Relaxed structures from a DFT study of the etch step *SnF + *O + HF(g) + H2O(g) → *SnF-F + *O-H + H2O(g) (HF splitting its H-F bond over SnF and O, with H2O as the proton's relay) on fluorinated rutile SnO2(110), with 4.7 terminal F and 4.7 bridging F per nm²

They can include metastable forms and reference structures, such as a clean host or a free molecule. Learned potentials proposed many of the starting structures, and made any amorphous part.

A slab (F25HO84Sn48), relaxed in r2SCAN+rVV10 with the first 78 atoms held:
158
Lattice="11.7086 0 0 4.0184 10.9974 0 0 0 30" pbc="T T F"
F 2.622 1.834 6.001
F 5.241 3.667 6.001
F 7.865 5.499 6.001
F 10.487 7.33 6.001
F 13.108 9.16 6
F 4.019 10.996 6
F 7.162 0.92 6.77
F 9.783 2.751 6.77
F 12.404 4.586 6.769
F 3.317 6.419 6.77
F 5.939 8.251 6.77
F 8.559 10.085 6.769
Sn 11.705 0.003 7.896
Sn 2.618 1.837 7.897
Sn 5.239 3.67 7.898
Sn 7.86 5.502 7.898
Sn 10.481 7.336 7.897
Sn 13.102 9.168 7.897
O 9.626 0.187 8.003
O 4.697 1.655 8.011
O 12.247 2.02 8.004
O 7.318 3.487 8.01
O 3.159 3.853 8.006
O 9.939 5.321 8.011
O 5.781 5.686 8.006
O 12.56 7.154 8.012
O 8.402 7.519 8.005
O 3.473 8.987 8.01
O 11.023 9.352 8.005
O 6.094 10.82 8.011
Sn 5.851 0.004 8.1
Sn 8.472 1.837 8.101
Sn 11.093 3.67 8.098
Sn 13.714 5.503 8.1
Sn 4.627 7.336 8.1
Sn 7.248 9.169 8.099
O 7.161 0.921 9.353
O 9.782 2.755 9.352
O 12.402 4.587 9.352
O 3.316 6.42 9.352
O 5.937 8.254 9.352
O 8.558 10.087 9.352
O 11.704 0.006 9.982
O 2.617 1.838 9.983
O 5.239 3.671 9.983
O 7.86 5.503 9.983
O 10.481 7.336 9.983
O 13.102 9.17 9.983
Sn 1.308 0.92 11.277
Sn 3.929 2.753 11.277
Sn 6.55 4.586 11.278
Sn 9.171 6.419 11.278
Sn 11.792 8.252 11.277
Sn 14.413 10.085 11.277
O 9.217 0.772 11.363
Sn 7.162 0.921 11.416
O 5.106 1.071 11.364
O 11.839 2.604 11.364
Sn 9.783 2.753 11.415
O 7.727 2.903 11.363
O 2.751 4.437 11.364
Sn 12.404 4.586 11.414
O 10.348 4.736 11.364
O 5.373 6.27 11.362
Sn 3.317 6.42 11.415
O 12.969 6.569 11.362
O 7.994 8.103 11.363
Sn 5.938 8.252 11.415
O 3.882 8.402 11.363
O 10.614 9.936 11.362
Sn 8.559 10.085 11.415
O 6.503 10.235 11.362
O 11.706 0.004 12.594
O 2.618 1.837 12.595
O 5.239 3.671 12.595
O 7.86 5.504 12.595
O 10.482 7.336 12.595
O 13.102 9.169 12.594
O 9.778 2.753 13.447
O 12.406 4.591 13.443
O 3.312 6.419 13.443
O 5.94 8.257 13.447
O 7.166 0.935 13.454
O 8.545 10.086 13.454
Sn 2.611 1.842 14.627
Sn 5.237 3.679 14.627
Sn 7.867 5.501 14.62
O 11.035 9.335 14.647
Sn 15.724 10.995 14.619
Sn 5.844 0.015 14.734
O 9.64 0.148 14.718
O 4.672 1.691 14.684
O 12.265 1.979 14.662
O 7.294 3.514 14.683
Sn 11.095 3.673 14.747
O 3.185 3.817 14.673
O 9.925 5.375 14.712
O 5.813 5.656 14.662
O 12.54 7.183 14.678
Sn 4.624 7.335 14.748
Sn 10.495 7.354 14.681
O 8.435 7.492 14.718
O 3.427 9.018 14.712
Sn 13.081 9.162 14.681
O 6.078 10.851 14.683
Sn 8.477 1.838 14.776
Sn 13.715 5.502 14.772
Sn 7.246 9.165 14.776
O 9.769 2.797 16.042
O 12.422 4.533 16.032
O 3.36 6.384 16.032
O 5.902 8.28 16.042
O 7.148 0.887 16.069
O 8.595 10.087 16.069
O 11.706 0.035 16.666
O 2.622 1.823 16.688
O 5.252 3.661 16.689
O 7.832 5.513 16.667
O 10.529 7.458 16.786
O 12.972 9.167 16.786
O 13.007 6.515 17.795
O 9.224 0.852 17.937
Sn 1.275 0.963 17.944
Sn 3.932 2.749 17.933
Sn 6.521 4.632 17.945
Sn 9.127 6.474 17.872
O 7.916 8.125 17.937
Sn 14.377 10.145 17.872
O 5.095 1.085 18.02
O 11.844 2.597 18.016
O 7.692 3.008 18.038
O 2.793 4.378 18.019
O 10.331 4.824 17.997
O 5.377 6.263 18.015
O 3.805 8.448 17.997
O 6.417 10.303 18.038
Sn 7.182 1.037 18.113
Sn 9.781 2.837 18.129
Sn 12.417 4.584 18.117
Sn 3.314 6.406 18.117
Sn 5.861 8.282 18.129
Sn 8.442 10.107 18.113
Sn 11.886 8.118 18.289
O 10.65 9.884 18.441
F 11.674 0.053 19.235
F 7.824 5.551 19.235
F 2.631 1.826 19.267
F 5.244 3.656 19.268
F 10.064 7.395 19.327
F 13.191 9.584 19.327
H 10.564 10.008 19.422
F 7.119 0.894 20.017
F 9.739 2.791 20.025
F 12.429 4.541 20.01
F 3.352 6.381 20.01
F 5.92 8.303 20.025
F 8.595 10.117 20.017
F 12.28 7.558 20.076
